Relaxed structures: P21/c Pt5Se4(001) on P-4m2 CdZnTe2(100) [zincblende (110)]

1 cell of Pt5Se4(001) on 1 of CdZnTe2(100), with [010] along [010]; the film is strained by −3.4% and −4.4% in the plane and +4.4% along its normal. The learned potential PET-MAD placed the film on the substrate, for up to three pairs of terminations. DFT then relaxed up to 6 Å on each side of the interface, with the rest of the substrate held and the rest of the film rigid, and the same atoms of each slab alone.

The interface (5 Cd, 15 Pt, 12 Se, 10 Te and 5 Zn atoms), relaxed in r2SCAN+rVV10:
47
Lattice="4.4305 0 0 0 6.3806 0 0 0 51.2" pbc="T T F"
Te 4.429 1.645 6.848
Zn 2.212 2.778 7.636
Cd 0.002 0.088 9.191
Te 2.215 4.718 9.361
Te 0 1.727 11.516
Zn 2.215 3.19 11.516
Cd 0 0 13.731
Te 2.215 4.653 13.731
Te 0 1.727 15.947
Zn 2.215 3.19 15.947
Cd 0 0 18.162
Te 2.215 4.653 18.162
Te 0 1.727 20.377
Zn 2.215 3.19 20.377
Te 2.22 4.697 22.547
Cd 0.005 0.039 22.636
Zn 2.196 3.229 24.727
Te 4.422 1.784 24.845
Te 2.268 4.738 26.857
Cd 0.103 0.121 27.088
Pt 2.616 3.628 29.272
Se 1.224 1.709 29.4
Se 3.992 5.536 29.679
Pt 2.575 0.405 31.193
Pt 4.058 2.559 31.154
Pt 1.114 4.649 31.276
Se 0.961 1.292 32.803
Se 2.742 3.746 32.81
Pt 4.048 5.729 33.154
Pt 1.845 2.5 34.896
Se 3.187 0.547 35.225
Se 0.497 4.444 35.275
Pt 0.388 1.43 36.839
Pt 3.337 3.543 36.867
Pt 1.85 5.655 36.904
Se 3.483 0.156 38.517
Se 1.745 2.641 38.463
Pt 0.393 4.583 38.845
Pt 2.616 1.385 40.603
Se 3.95 3.348 40.949
Se 1.231 5.85 40.952
Pt 1.176 2.422 42.522
Pt 4.054 0.35 42.601
Pt 2.557 4.603 42.567
Se 2.689 1.575 44.238
Pt 4.082 3.514 44.336
Se 1.006 5.467 44.293

The strained slab of P21/c Pt5Se4(001) alone (15 Pt and 12 Se atoms), relaxed in r2SCAN+rVV10:
27
Lattice="4.4305 0 0 0 6.3806 0 0 0 28" pbc="T T F"
Pt 2.607 3.575 6.525
Se 1.22 1.652 6.597
Se 3.967 5.523 6.691
Pt 2.603 0.378 8.3
Pt 4.097 2.509 8.331
Pt 1.082 4.663 8.359
Se 0.99 1.26 9.928
Se 2.718 3.759 9.934
Pt 4.047 5.721 10.278
Pt 1.846 2.514 12.026
Se 3.188 0.56 12.354
Se 0.498 4.458 12.404
Pt 0.389 1.444 13.968
Pt 3.338 3.556 13.997
Pt 1.851 5.668 14.033
Se 3.484 0.169 15.647
Se 1.746 2.655 15.593
Pt 0.394 4.596 15.975
Pt 2.617 1.399 17.732
Se 3.951 3.362 18.079
Se 1.232 5.864 18.082
Pt 4.055 0.364 19.73
Pt 1.177 2.435 19.652
Pt 2.558 4.617 19.697
Se 2.691 1.589 21.368
Se 1.007 5.481 21.423
Pt 4.083 3.527 21.466

The interface (5 Cd, 15 Pt, 12 Se, 10 Te and 5 Zn atoms), relaxed in r2SCAN+rVV10:
47
Lattice="4.4305 0 0 0 6.3806 0 0 0 50.4" pbc="T T F"
Te 2.211 4.465 6.505
Cd 4.427 5.92 7.225
Zn 2.213 3.23 8.811
Te 4.428 1.747 8.871
Cd 0 0 11.075
Te 2.215 4.653 11.075
Te 0 1.727 13.29
Zn 2.215 3.19 13.29
Cd 0 0 15.505
Te 2.215 4.653 15.505
Te 0 1.727 17.72
Zn 2.215 3.19 17.72
Cd 0 0 19.936
Te 2.215 4.653 19.936
Te 0.008 1.748 22.13
Zn 2.222 3.204 22.163
Cd 0.021 6.371 24.306
Te 2.237 4.69 24.371
Te 4.403 1.739 26.474
Zn 2.196 3.121 26.499
Pt 0.642 0.843 28.869
Se 3.666 5.319 29.012
Se 1.974 2.827 29.122
Pt 0.613 4.074 30.721
Pt 2.094 6.23 30.748
Pt 3.547 1.966 30.767
Se 0.734 1.075 32.336
Se 3.457 4.943 32.365
Pt 2.089 3.02 32.687
Pt 4.322 6.154 34.446
Se 2.973 1.717 34.825
Se 1.233 4.2 34.775
Pt 1.383 0.816 36.417
Pt 2.865 5.084 36.389
Pt 4.327 2.928 36.454
Se 4.222 6.295 38.013
Se 1.529 3.809 38.067
Pt 2.87 1.856 38.395
Pt 0.662 5.039 40.153
Se 1.996 0.621 40.499
Se 3.707 3.123 40.502
Pt 0.603 1.876 42.117
Pt 3.652 6.075 42.072
Pt 2.1 4.004 42.151
Se 3.482 2.74 43.843
Se 0.736 5.229 43.788
Pt 2.128 0.787 43.886
